Relaxed structures: amorphous Si49Al26B25 oxide

A learned potential made each cell by melting and quenching, and DFT then relaxed it at 0 K.

A cell of the glass, with its volume free (Al9B9O61Si17), relaxed in r2SCAN+rVV10:
96
Lattice="11.18 0 0 0 11.18 0 0 0 11.18" pbc="T T T"
Al 7.074 1.822 0.054
O 8.115 7.41 0.104
O 10.437 0.741 0.25
O 5.492 9.327 0.158
O 1.607 1.869 0.355
Si 0.016 2.184 0.38
O 3.653 4.818 0.432
O 2.292 10.404 0.403
O 10.57 7.795 0.605
Si 2.7 0.766 0.733
Al 6.6 7.953 0.792
Si 9.317 7.042 1.302
O 7.977 2.698 1.429
O 9.357 5.455 1.422
O 6.453 0.857 1.509
B 4.136 5.317 1.574
Al 5.882 10.378 1.593
O 10.811 2.997 1.676
O 7.19 9.276 1.946
Al 9.381 3.838 2.049
O 5.37 4.847 2.054
O 3.055 0.853 2.31
O 3.501 6.355 2.279
O 6.409 7.138 2.341
Si 7.435 1.642 2.618
O 4.565 10.219 2.616
O 8.824 7.737 2.672
B 7.54 8.256 2.954
B 3.842 0.052 3.12
O 8.483 0.588 3.233
Si 6.024 5.792 3.225
O 9.009 3.535 3.72
O 6.524 2.231 3.81
Si 3.415 6.438 3.934
O 7.401 5.477 3.955
O 7.118 8.389 4.275
O 2.194 5.55 4.408
O 4.909 5.912 4.378
O 3.937 0.347 4.452
O 3.079 2.875 4.689
O 3.346 7.859 4.726
Si 8.8 0.291 4.832
O 1.376 0.865 4.772
Si 8.264 4.433 4.825
Si 2.872 1.366 5.106
B 7.092 2.27 5.095
O 10.27 0.753 5.17
Al 1.959 4.07 5.199
O 8.643 9.925 5.211
B 7.698 8.964 5.346
O 0.305 3.677 5.489
B 0.35 0.399 5.576
O 7.652 1.145 5.624
O 7.243 3.482 5.696
O 9.273 5.158 5.856
Si 3.533 8.035 6.343
Si 10.58 4.459 6.553
O 7.363 8.564 6.622
O 0.618 10.863 6.677
O 3.047 1.241 6.794
O 5.09 7.751 6.841
O 3.167 9.51 6.75
O 2.549 4.215 6.979
O 2.652 6.911 7.134
O 0.325 5.639 7.212
B 6.359 7.894 7.213
Al 2.219 10.806 7.331
O 10.001 3.472 7.723
Si 1.874 5.616 7.688
Al 2.637 2.636 7.882
O 1.059 2.2 8.268
O 6.771 7.269 8.462
Si 10.733 2.422 8.722
O 9.971 0.983 8.827
O 4.696 5.346 8.931
O 2.374 10.801 9.039
O 1.996 5.319 9.254
O 9.917 7.335 9.262
O 3.607 2.898 9.401
Si 5.95 6.111 9.42
Al 8.358 6.77 9.584
O 7.314 5.384 9.839
Al 3.425 4.672 9.94
O 0.968 8.719 9.929
O 3.529 8.595 10.066
Si 2.249 9.668 10.136
O 9.714 9.785 10.122
Si 9.514 0.212 10.19
O 10.739 3.039 10.24
B 4.499 2.167 10.266
O 5.784 2.544 10.347
Si 10.601 8.424 10.261
O 7.974 0.606 10.455
B 4.7 8.442 10.632
O 5.443 7.194 10.672
O 4.033 1.129 11.027

A cell of the glass, with its volume free (Al11B9O66Si18), relaxed in r2SCAN+rVV10:
104
Lattice="11.2752 0 0 0 11.2752 0 0 0 11.2752" pbc="T T T"
Al 9.117 2.261 0.05
O 1.923 5.356 0.158
O 3.993 6.966 0.359
O 2.924 9.974 0.517
Al 11.27 0.168 0.747
O 9.878 10.356 0.94
O 9.392 5.601 0.968
Si 4.464 10.157 0.953
O 4.709 0.401 1.325
B 1.471 5.182 1.413
Al 10.103 7.071 1.553
O 8.743 2.577 1.678
O 0.559 6.174 1.939
Al 4.094 7.219 2.087
O 1.862 4.148 2.178
O 0.208 8.361 2.302
O 4.608 9.071 2.263
B 1.191 7.412 2.363
O 9.033 8.118 2.502
Al 10.26 9.618 2.531
O 0.392 11.214 2.459
O 2.457 7.465 2.657
Al 4.994 1.234 2.81
O 1.943 1.671 2.855
O 4.248 2.952 2.948
O 4.878 5.949 2.916
O 6.671 1.537 3
Si 7.825 2.579 2.959
Si 2.59 3.125 3.192
B 1.229 0.608 3.356
O 7.065 4.109 3.453
O 6.728 9.623 3.594
Al 5.262 4.489 3.684
Si 5.15 9.754 3.759
Al 8.127 8.688 3.921
O 4.58 11.242 3.921
O 9.538 9.89 4.147
O 8.758 2.888 4.291
B 8.163 4.119 4.435
O 1.319 0.199 4.636
O 2.397 3.664 4.683
O 4.471 8.795 4.874
O 8.516 5.151 5.17
O 4.838 4.211 5.345
O 7.838 7.807 5.36
B 10.239 9.963 5.392
O 10.859 8.904 5.883
O 10.336 11.221 5.927
Si 0.564 0.538 6.048
Si 3.351 4.071 5.966
O 0.448 2.128 6.14
O 10.549 4.079 6.466
Si 4.557 8.98 6.491
Si 9.362 5.147 6.602
O 2.833 5.435 6.625
Si 7.441 8.221 6.848
O 6.107 9.142 6.878
O 3.842 10.361 6.942
B 10.88 2.849 6.954
O 9.902 6.581 6.956
O 3.143 2.931 7.103
O 3.975 7.695 7.233
Al 11.008 7.863 7.262
O 1.354 11.125 7.266
O 1.369 7.423 7.439
O 8.577 9.267 7.411
Si 2.758 6.701 7.618
O 8.252 4.62 7.668
O 7.184 7.004 7.887
O 7.632 0.497 8.023
Si 2.775 10.907 8.007
O 10.478 2.37 8.152
O 6.145 2.609 8.53
Si 8.298 10.392 8.549
Si 7.275 5.549 8.563
Si 2.952 2.597 8.692
O 5.788 4.936 8.738
O 3.181 0.987 8.768
B 5.358 3.656 8.921
O 10.695 8.322 9.037
O 2.628 9.749 9.136
Si 6.847 1.329 9.188
O 3.01 6.22 9.165
O 1.566 2.958 9.418
O 9.593 10.716 9.416
O 4.125 3.42 9.459
O 7.25 9.664 9.606
Al 11.183 2.653 9.681
O 5.772 0.258 9.822
O 10.537 6.008 9.813
B 10.547 7.343 9.964
O 7.937 5.57 10.056
B 6.16 10.264 10.166
O 7.813 1.759 10.388
O 9.862 3.678 10.491
Al 10.241 9.595 10.525
Si 2.029 9.442 10.579
Si 9.377 5.223 10.693
Si 2.753 6.577 10.704
O 1.708 7.868 10.737
O 0.645 10.287 10.811
O 10.797 1.568 11.121
O 5.466 9.569 11.115
O 10.187 7.917 11.201

A cell of the glass, with its volume free (Al9B9O63Si18), relaxed in r2SCAN+rVV10:
99
Lattice="11.1571 0 0 0 11.1571 0 0 0 11.1571" pbc="T T T"
O 9.353 3.72 0.182
O 4.516 2.271 0.253
O 8.01 5.676 0.341
O 10.679 10.217 0.357
O 3.664 4.443 0.487
B 8.229 4.379 0.639
O 4.708 10.835 0.759
B 3.704 3.147 0.924
O 8.554 1.287 0.994
B 2.779 5.351 1.028
O 3.137 6.662 1.123
O 8.268 9.464 1.283
O 7.322 3.658 1.384
Al 9.543 10.881 1.44
O 1.602 4.887 1.58
O 2.957 2.739 2.01
Si 7.709 2.32 2.219
Si 4.716 10.218 2.229
O 3.718 8.966 2.286
O 0.365 2.665 2.532
Si 1.672 3.605 2.585
Si 3.345 7.4 2.558
O 6.207 9.885 2.704
O 10.294 0.358 2.841
Si 7.528 8.984 2.75
O 6.422 1.688 2.87
O 7.21 7.451 2.855
O 8.961 2.618 3.18
O 1.873 7.431 3.28
O 4.165 0.101 3.39
Si 10.4 1.867 3.381
O 4.486 6.672 3.396
O 8.601 9.572 3.81
Al 6.125 6.58 3.928
B 1.136 8.38 3.889
O 10.927 8.279 4.028
O 1.848 4.171 4.07
Al 5.337 1.329 4.209
O 1.742 9.502 4.437
O 6.875 5.199 4.645
Al 3.3 10.361 4.679
Si 9.82 9.211 4.823
O 10.712 1.986 4.969
O 4.258 2.234 5.165
O 4.473 9.308 5.28
O 6.22 0.37 5.378
O 10.528 10.447 5.548
O 6.333 7.481 5.589
O 2.364 0.293 5.724
Si 1.595 4.389 5.652
O 8.283 1.388 5.78
O 0.069 5.026 5.852
O 9.173 8.26 5.983
Al 1.04 10.316 5.97
O 2.619 5.535 6.147
Al 7.213 5.935 6.147
B 7.138 0.796 6.224
Si 9.654 2.103 6.193
B 9.953 4.835 6.223
Al 3.05 1.86 6.327
O 9.295 3.682 6.423
O 9.111 5.989 6.414
Si 5.218 8.43 6.383
O 1.783 3.046 6.474
B 9.715 7.257 6.705
O 4.118 7.466 7.04
O 1.344 9.134 7.17
Si 3.2 6.243 7.479
O 6.958 0.698 7.637
O 10.19 1.553 7.588
O 10.649 7.309 7.648
O 5.893 9.26 7.581
O 6.644 5.702 7.721
O 3.448 1.358 7.97
Si 0.901 7.988 8.182
O 1.946 6.787 8.338
O 4.059 5.285 8.434
O 1.237 0.697 8.539
O 5.74 3.388 8.546
Si 5.624 4.968 8.721
Al 6.373 10.469 8.652
Si 10.829 0.801 8.844
B 2.57 0.893 8.859
Al 6.504 1.949 8.866
O 10.193 10.471 8.962
O 5.524 0.631 9.629
O 7.943 2.161 9.741
O 0.667 8.553 9.685
O 7.337 9.995 9.992
Si 10.539 9.39 10.15
O 2.931 0.538 10.154
O 10.489 1.617 10.223
O 6.021 5.506 10.213
O 9.31 8.324 10.305
Si 4.386 0.788 10.8
Si 9.106 2.216 10.784
B 6.919 6.243 10.895
Si 7.883 8.805 10.872
O 6.81 7.621 11.003

A cell of the glass, with its volume free (Al9B9O61Si17), relaxed in r2SCAN+rVV10:
96
Lattice="11.0452 0 0 0 11.0452 0 0 0 11.0452" pbc="T T T"
O 8.5 5.843 0.037
Si 10.828 2.596 0.114
O 1.508 2.533 0.214
O 2.382 5.041 0.278
B 8.297 10.503 0.314
O 10.513 4.125 0.488
O 5.957 8.663 0.616
O 1.981 0.091 0.943
O 10.275 1.465 1.088
O 6.265 1.635 1.128
Si 9.137 4.79 1.066
Al 4.572 1.733 1.165
O 8.084 3.587 1.262
Si 2.395 3.775 1.251
O 8.071 9.808 1.35
O 3.454 9.335 1.422
O 3.826 3.207 1.577
B 3.061 10.577 1.597
Si 6.713 8.898 1.981
Si 7.24 2.474 2.079
O 3.888 0.43 2.403
O 9.545 5.607 2.361
O 1.55 3.987 2.545
O 8.218 1.369 2.742
Si 9.833 1.439 2.692
O 7.265 7.544 2.699
O 10.86 8.356 3.122
O 6.009 9.766 3.12
O 10.348 11.017 3.09
O 6.373 3.225 3.204
O 10.249 2.868 3.252
Al 10.34 6.733 3.335
B 7.595 6.69 3.706
Al 0.42 3.947 3.812
Al 4.785 10.74 3.801
Si 10.726 9.739 3.964
O 6.904 5.618 4.112
O 0.376 5.703 4.297
O 8.834 7 4.388
Si 6.548 4.07 4.571
O 1.113 10.145 4.614
O 9.609 9.416 5.135
O 5.077 4.062 5.248
O 5.312 0.521 5.279
O 0.8 3.054 5.295
O 3.594 10.098 5.271
O 9.901 1.386 5.531
O 7.629 3.378 5.518
O 2.063 7.897 5.59
Si 9.253 7.945 5.718
Si 2.079 9.475 5.72
Al 0.98 6.573 5.75
B 10.852 2.224 6.058
B 4.507 10.888 6.124
Al 8.61 2.279 6.389
O 10.525 7.236 6.356
B 4.684 3.565 6.463
O 3.489 2.967 6.624
O 7.905 7.928 6.585
Al 1.835 3.228 6.727
O 1.74 5.287 6.692
O 10.08 3.212 6.915
O 0.901 1.61 7.045
O 1.646 10.112 7.172
O 4.467 10.823 7.473
O 5.524 3.737 7.55
O 4.89 6.272 7.6
O 3.98 8.505 7.658
O 8.211 1.437 7.88
B 4.963 7.599 7.884
Si 0.852 0.247 7.963
B 1.735 5.188 8.068
Si 7.634 8.362 8.125
O 7.943 9.919 8.227
B 4.18 9.743 8.325
O 10.375 10.87 8.308
O 1.254 3.906 8.392
Al 10.492 3.678 8.533
Si 5.518 5.034 8.49
O 6.101 8.102 8.479
Si 8.814 0.161 8.598
O 9.664 5.123 8.843
O 2.216 6.068 8.934
O 7.015 5.345 8.977
O 8.566 7.507 9.116
O 1.61 0.588 9.354
Si 8.446 5.924 9.476
O 10.396 2.351 9.649
O 4.46 4.826 9.708
O 4.137 9.823 9.654
Si 3.247 5.806 10.198
O 8.585 0.106 10.312
O 3.796 7.193 10.649
Si 2.288 1.057 10.716
O 3.834 1.355 10.688
Al 4.331 8.755 11.043
